Relaxed structures from a DFT study of Mg on In's site in In2O3 (Ia-3)

They can include metastable forms and reference structures, such as a clean host or a free molecule. Learned potentials proposed many of the starting structures, and made any amorphous part.

A periodic cell (In63MgO96, charge -1), relaxed in HSE06:
160
Lattice="-10.1395 0 10.1395 -10.1395 0 -10.1395 0 -10.1395 -10.1395" pbc="T T T"
In -10.519 -10.098 -17.757
O -8.94 -9.026 -16.784
O -11.726 -8.942 -16.342
In -10.182 -7.617 -15.588
In -7.615 -9.79 -15.214
O -13.647 -8.947 -14.081
O -9.031 -8.569 -14.025
O -11.253 -6.645 -14.009
O -6.265 -9.026 -13.643
In -14.866 -10.138 -12.678
In -9.797 -10.134 -12.682
In -4.721 -10.134 -12.665
In -12.679 -7.601 -12.676
In -7.605 -7.604 -12.674
In -10.49 -5.075 -12.683
O -11.336 -9.023 -11.704
O -8.946 -6.183 -11.705
O -8.578 -8.946 -11.259
O -14.096 -8.572 -11.327
O -3.957 -8.564 -11.339
O -6.18 -6.641 -11.323
O -11.707 -6.263 -11.25
O -11.254 -3.503 -11.334
In -10.141 -7.602 -10.486
In -12.676 -9.793 -10.141
In -2.549 -9.76 -10.098
In -7.596 -5.419 -10.134
In -12.673 -4.723 -10.139
In -15.212 -7.603 -9.793
In -5.029 -7.592 -9.76
In -10.145 -2.526 -9.789
O -16.775 -8.944 -9.023
O -6.645 -8.941 -9.027
O -13.641 -6.263 -9.023
O -3.485 -6.267 -9.006
O -8.574 -3.875 -9.025
O -11.716 -1.2 -9.026
O -11.256 -8.57 -8.945
O -1.134 -8.554 -8.942
O -9.029 -6.637 -8.946
O -14.094 -3.504 -8.943
O -14.016 -9.024 -8.57
O -3.873 -9.007 -8.553
O -16.398 -6.184 -8.572
O -6.271 -6.183 -8.564
O -11.334 -3.959 -8.572
O -8.956 -1.11 -8.568
In -5.391 -10.122 -7.613
In -17.747 -7.601 -7.6
In -12.675 -7.604 -7.604
In -7.603 -7.608 -7.608
Mg -2.536 -7.605 -7.604
In -14.864 -5.068 -7.603
In -9.793 -5.07 -7.606
In -4.692 -5.111 -7.591
In -12.671 -2.532 -7.601
In -7.605 -2.535 -7.604
O -1.198 -6.202 -6.655
O -8.952 -9.025 -6.637
O -11.334 -6.185 -6.639
O -16.402 -3.954 -6.634
O -6.255 -3.96 -6.64
O -14.018 -1.127 -6.632
O -16.321 -8.572 -6.263
O -6.198 -8.576 -6.262
O -3.938 -6.655 -6.267
O -14.094 -6.639 -6.263
O -9.021 -3.508 -6.263
O -11.252 -1.574 -6.267
O -11.709 -8.946 -6.185
O -18.706 -6.267 -6.181
O -8.575 -6.265 -6.186
O -13.642 -3.882 -6.184
O -3.495 -3.869 -6.182
O -6.637 -1.194 -6.183
In -10.139 -7.606 -5.415
In -15.209 -2.53 -5.413
In -5.065 -2.544 -5.419
In -7.601 -9.796 -5.071
In -12.674 -5.416 -5.068
In -2.523 -5.449 -5.111
In -17.747 -4.729 -5.071
In -7.598 -4.726 -5.074
In -12.666 -0.321 -5.086
In -15.209 -7.607 -4.722
In -5.054 -7.595 -4.748
In -10.142 -2.533 -4.729
O -13.643 -8.946 -3.958
O -6.637 -6.263 -3.954
O -11.705 -3.878 -3.954
O -1.572 -3.885 -3.96
O -8.573 -1.195 -3.956
O -9.025 -8.574 -3.877
O -11.255 -6.637 -3.881
O -16.772 -6.263 -3.95
O -16.325 -3.505 -3.875
O -6.184 -3.502 -3.874
O -14.09 -1.564 -3.877
O -3.957 -1.566 -3.875
O -6.263 -9.019 -3.506
O -14.014 -6.186 -3.504
O -3.873 -6.181 -3.495
O -19.085 -3.956 -3.502
O -8.946 -3.955 -3.505
O -11.334 -1.115 -3.503
In -9.8 -10.137 -2.532
In -12.671 -7.608 -2.532
In -7.605 -7.604 -2.535
In -15.553 -5.075 -2.527
In -10.484 -5.071 -2.53
In -5.411 -5.072 -2.537
In -17.745 -2.535 -2.534
In -12.675 -2.535 -2.535
In -7.605 -2.535 -2.535
In -2.536 -2.535 -2.535
O -11.338 -9.028 -1.574
O -8.948 -6.19 -1.563
O -14.017 -3.955 -1.566
O -3.877 -3.95 -1.562
O -16.404 -1.115 -1.565
O -6.266 -1.113 -1.568
O -6.186 -6.635 -1.192
O -11.26 -3.506 -1.192
O -19.166 -1.568 -1.195
O -9.025 -1.565 -1.194
O -8.574 -8.946 -1.115
O -11.703 -6.262 -1.127
O -16.778 -3.875 -1.113
O -6.635 -3.875 -1.115
O -13.645 -1.192 -1.115
O -3.5 -1.184 -1.109
In -10.157 -7.614 -0.321
In -15.208 -2.537 -0.34
In -5.065 -2.527 -0.343
In -7.61 -5.413 0.002
In -12.684 -4.749 0.017
In -17.753 -0.343 0.005
In -7.603 -0.34 0.002
In -10.142 -2.539 0.344
O -8.577 -3.878 1.121
O -11.708 -1.188 1.115
O -9.013 -6.633 1.193
O -14.098 -3.496 1.198
O -16.33 -1.562 1.194
O -6.186 -1.566 1.194
O -11.333 -3.942 1.563
O -8.948 -1.116 1.565
In -9.819 -5.087 2.544
In -12.679 -2.537 2.532
In -7.605 -2.535 2.535
In -15.557 0.001 2.537
In -10.486 -0.001 2.534
O -14.017 -1.111 3.503
O -9.025 -3.503 3.877
O -11.257 -1.565 3.874
O -6.634 -1.192 3.95
In -12.677 -0.347 5.07
In -10.145 -2.543 5.413
O -8.576 -1.194 6.185
O -11.334 -1.119 6.632

A periodic cell (In63MgO96, charge -1), relaxed in DD-r2SCAN (23.2% exact exchange):
160
Lattice="-10.079 0 10.079 -10.079 0 -10.079 0 -10.079 -10.079" pbc="T T T"
In -10.456 -10.038 -17.65
O -8.884 -8.976 -16.685
O -11.656 -8.886 -16.241
In -10.121 -7.572 -15.494
In -7.569 -9.732 -15.123
O -13.566 -8.893 -13.999
O -8.979 -8.517 -13.939
O -11.183 -6.606 -13.923
O -6.23 -8.975 -13.561
In -9.739 -10.074 -12.606
In -4.693 -10.074 -12.589
In -12.603 -7.556 -12.601
In -7.56 -7.559 -12.598
In -10.427 -5.045 -12.607
O -11.27 -8.972 -11.634
O -8.89 -6.144 -11.635
O -14.014 -8.521 -11.261
O -3.937 -8.512 -11.274
O -6.141 -6.602 -11.257
O -11.184 -3.483 -11.268
O -8.526 -8.891 -11.188
O -11.638 -6.229 -11.18
In -10.08 -7.557 -10.423
In -12.601 -9.736 -10.08
In -7.551 -5.387 -10.073
In -12.598 -4.696 -10.078
In -2.533 -9.702 -10.037
In -15.121 -7.558 -9.735
In -4.999 -7.547 -9.702
In -10.085 -2.511 -9.731
O -16.675 -8.889 -8.972
O -6.605 -8.886 -8.976
O -13.559 -6.229 -8.972
O -3.464 -6.232 -8.955
O -8.523 -3.85 -8.974
O -11.647 -1.196 -8.976
O -11.186 -8.519 -8.89
O -1.124 -8.502 -8.886
O -8.978 -6.598 -8.889
O -14.013 -3.484 -8.888
O -13.93 -8.973 -8.518
O -3.848 -8.956 -8.502
O -16.302 -6.145 -8.52
O -6.236 -6.142 -8.512
O -11.269 -3.938 -8.52
O -8.901 -1.101 -8.516
In -5.359 -10.062 -7.566
In -17.641 -7.556 -7.555
In -12.599 -7.559 -7.559
In -7.557 -7.563 -7.562
Mg -2.52 -7.559 -7.559
In -14.776 -5.038 -7.557
In -9.735 -5.04 -7.561
In -12.596 -2.517 -7.555
In -7.56 -2.52 -7.559
In -4.664 -5.081 -7.546
O -8.897 -8.974 -6.597
O -1.193 -6.162 -6.616
O -11.268 -6.146 -6.599
O -16.306 -3.934 -6.595
O -6.219 -3.939 -6.601
O -13.933 -1.119 -6.592
O -16.221 -8.521 -6.228
O -6.159 -8.526 -6.225
O -14.013 -6.6 -6.228
O -3.917 -6.616 -6.231
O -8.969 -3.487 -6.227
O -11.182 -1.564 -6.232
O -11.64 -8.89 -6.145
O -18.594 -6.233 -6.141
O -8.524 -6.23 -6.145
O -13.561 -3.857 -6.144
O -3.473 -3.844 -6.142
O -6.597 -1.19 -6.143
In -10.078 -7.561 -5.382
In -15.118 -2.516 -5.379
In -5.035 -2.529 -5.386
In -2.508 -5.416 -5.08
In -12.592 -0.319 -5.056
In -7.557 -9.739 -5.04
In -12.598 -5.383 -5.037
In -17.642 -4.702 -5.041
In -7.552 -4.699 -5.044
In -15.119 -7.561 -4.695
In -5.024 -7.552 -4.72
In -10.082 -2.517 -4.702
O -13.561 -8.89 -3.937
O -8.974 -8.523 -3.851
O -11.185 -6.598 -3.856
O -16.673 -6.228 -3.929
O -6.597 -6.228 -3.933
O -11.635 -3.852 -3.933
O -1.563 -3.861 -3.938
O -14.009 -1.555 -3.851
O -8.521 -1.19 -3.935
O -16.225 -3.484 -3.849
O -6.144 -3.481 -3.849
O -3.936 -1.557 -3.849
O -6.228 -8.969 -3.484
O -13.929 -6.146 -3.483
O -3.847 -6.142 -3.475
O -18.969 -3.936 -3.48
O -8.89 -3.934 -3.484
O -11.269 -1.106 -3.482
In -9.743 -10.077 -2.517
In -12.596 -7.563 -2.517
In -7.56 -7.559 -2.519
In -15.459 -5.045 -2.511
In -10.42 -5.041 -2.516
In -5.377 -5.042 -2.522
In -17.639 -2.52 -2.519
In -12.599 -2.52 -2.519
In -7.56 -2.52 -2.519
In -2.52 -2.52 -2.519
In -14.779 0.001 -2.523
O -11.273 -8.977 -1.564
O -8.892 -6.15 -1.554
O -13.93 -3.934 -1.556
O -3.851 -3.929 -1.553
O -16.309 -1.106 -1.555
O -6.23 -1.104 -1.558
O -6.146 -6.595 -1.187
O -11.19 -3.484 -1.187
O -19.055 -1.559 -1.189
O -8.974 -1.555 -1.189
O -8.523 -8.89 -1.105
O -11.633 -6.226 -1.118
O -16.678 -3.85 -1.104
O -6.595 -3.85 -1.105
O -13.563 -1.188 -1.105
O -3.478 -1.179 -1.1
In -10.096 -7.567 -0.318
In -15.117 -2.522 -0.337
In -5.035 -2.512 -0.34
In -7.563 -5.38 0.002
In -12.607 -4.721 0.017
In -17.647 -0.34 0.006
In -7.557 -0.337 0.003
In -10.081 -2.523 0.341
O -8.525 -3.852 1.111
O -11.638 -1.183 1.106
O -8.961 -6.593 1.187
O -14.017 -3.475 1.194
O -16.229 -1.553 1.189
O -6.146 -1.557 1.189
O -11.266 -3.921 1.554
O -8.892 -1.106 1.556
In -9.761 -5.056 2.528
In -12.603 -2.522 2.517
In -7.56 -2.52 2.52
In -15.463 0 2.522
In -10.423 -0.002 2.519
O -13.93 -1.102 3.482
O -11.186 -1.556 3.849
O -8.974 -3.483 3.851
O -6.595 -1.188 3.93
In -12.601 -0.344 5.04
In -10.085 -2.528 5.38
O -8.525 -1.19 6.146
O -11.268 -1.11 6.593

A periodic cell (In63MgO96, charge -1), relaxed in r2SCAN:
160
Lattice="-10.1569 0 10.1569 -10.1569 0 -10.1569 0 -10.1569 -10.1569" pbc="T T T"
In -10.538 -10.115 -17.788
O -8.956 -9.044 -16.815
O -11.753 -8.953 -16.373
In -10.2 -7.632 -15.615
In -7.628 -9.807 -15.24
O -13.669 -8.962 -14.106
O -9.048 -8.581 -14.048
O -11.271 -6.659 -14.033
O -6.277 -9.043 -13.665
In -14.892 -10.156 -12.7
In -9.814 -10.152 -12.704
In -4.729 -10.152 -12.686
In -12.701 -7.614 -12.698
In -7.618 -7.618 -12.696
In -10.508 -5.084 -12.705
O -11.356 -9.04 -11.726
O -8.96 -6.193 -11.727
O -3.966 -8.577 -11.358
O -11.272 -3.508 -11.354
O -8.591 -8.961 -11.276
O -14.121 -8.585 -11.347
O -6.189 -6.654 -11.343
O -11.729 -6.275 -11.269
In -10.158 -7.616 -10.504
In -12.698 -9.81 -10.158
In -7.609 -5.429 -10.151
In -12.695 -4.731 -10.156
In -2.554 -9.776 -10.114
In -15.238 -7.617 -9.81
In -5.037 -7.604 -9.776
In -10.163 -2.53 -9.806
O -16.806 -8.958 -9.039
O -6.655 -8.956 -9.045
O -11.274 -8.584 -8.96
O -1.139 -8.561 -8.952
O -9.046 -6.65 -8.96
O -13.663 -6.275 -9.04
O -3.484 -6.283 -9.018
O -8.587 -3.881 -9.042
O -14.119 -3.509 -8.958
O -11.738 -1.202 -9.044
O -14.04 -9.041 -8.583
O -3.875 -9.019 -8.561
O -16.427 -6.194 -8.585
O -6.281 -6.192 -8.576
O -11.354 -3.966 -8.585
O -8.971 -1.11 -8.581
In -5.4 -10.14 -7.626
In -17.778 -7.614 -7.613
In -12.697 -7.618 -7.617
In -7.616 -7.621 -7.621
Mg -2.54 -7.618 -7.617
In -14.889 -5.077 -7.616
In -9.81 -5.079 -7.619
In -4.699 -5.121 -7.603
In -12.693 -2.537 -7.613
In -7.618 -2.539 -7.617
O -11.354 -6.195 -6.651
O -1.205 -6.217 -6.673
O -6.265 -3.969 -6.653
O -8.966 -9.042 -6.65
O -16.431 -3.962 -6.647
O -14.041 -1.129 -6.645
O -16.348 -8.586 -6.274
O -6.207 -8.59 -6.273
O -14.12 -6.652 -6.274
O -3.941 -6.674 -6.282
O -9.037 -3.512 -6.274
O -11.269 -1.576 -6.279
O -11.731 -8.961 -6.194
O -18.738 -6.28 -6.189
O -8.588 -6.277 -6.195
O -13.664 -3.887 -6.193
O -3.499 -3.877 -6.191
O -6.65 -1.198 -6.192
In -10.156 -7.619 -5.424
In -15.235 -2.535 -5.422
In -5.074 -2.549 -5.428
In -7.614 -9.813 -5.079
In -2.526 -5.459 -5.12
In -12.696 -5.425 -5.076
In -17.778 -4.738 -5.08
In -7.61 -4.735 -5.083
In -12.688 -0.321 -5.095
In -5.062 -7.609 -4.757
In -15.236 -7.62 -4.73
In -10.16 -2.537 -4.737
O -13.665 -8.961 -3.965
O -16.803 -6.275 -3.958
O -6.649 -6.275 -3.962
O -11.727 -3.884 -3.962
O -1.577 -3.892 -3.968
O -8.586 -1.198 -3.963
O -9.041 -8.588 -3.883
O -11.273 -6.65 -3.887
O -16.352 -3.51 -3.881
O -6.194 -3.507 -3.88
O -14.115 -1.568 -3.883
O -3.965 -1.571 -3.88
O -6.274 -9.036 -3.511
O -14.038 -6.196 -3.508
O -3.878 -6.19 -3.502
O -19.117 -3.964 -3.506
O -8.96 -3.963 -3.509
O -11.354 -1.116 -3.508
In -9.817 -10.155 -2.536
In -12.693 -7.622 -2.536
In -7.618 -7.618 -2.539
In -15.58 -5.084 -2.531
In -10.502 -5.08 -2.534
In -5.42 -5.081 -2.541
In -17.775 -2.539 -2.539
In -12.697 -2.539 -2.539
In -7.618 -2.539 -2.539
In -2.54 -2.539 -2.539
O -11.359 -9.046 -1.575
O -8.963 -6.2 -1.567
O -14.04 -3.963 -1.569
O -3.883 -3.958 -1.566
O -16.433 -1.116 -1.568
O -6.277 -1.114 -1.571
O -6.195 -6.648 -1.195
O -11.279 -3.511 -1.194
O -19.2 -1.572 -1.197
O -9.042 -1.569 -1.197
O -8.587 -8.961 -1.115
O -11.725 -6.274 -1.128
O -16.808 -3.881 -1.114
O -6.648 -3.881 -1.115
O -13.667 -1.195 -1.115
O -3.503 -1.187 -1.109
In -10.175 -7.627 -0.32
In -15.234 -2.542 -0.34
In -5.074 -2.531 -0.343
In -7.623 -5.423 0.002
In -12.706 -4.758 0.018
In -17.783 -0.344 0.006
In -7.616 -0.341 0.003
In -10.159 -2.544 0.345
O -8.59 -3.884 1.122
O -11.73 -1.191 1.116
O -9.029 -6.646 1.196
O -14.125 -3.503 1.202
O -16.356 -1.567 1.197
O -6.195 -1.57 1.197
O -11.353 -3.95 1.568
O -8.963 -1.116 1.57
In -9.837 -5.096 2.549
In -12.701 -2.542 2.536
In -7.618 -2.539 2.54
In -15.584 0 2.542
In -10.504 -0.002 2.539
O -14.04 -1.112 3.508
O -9.042 -3.509 3.883
O -11.275 -1.57 3.88
O -6.646 -1.195 3.957
In -12.699 -0.348 5.079
In -10.163 -2.547 5.423
O -8.589 -1.197 6.195
O -11.354 -1.12 6.646
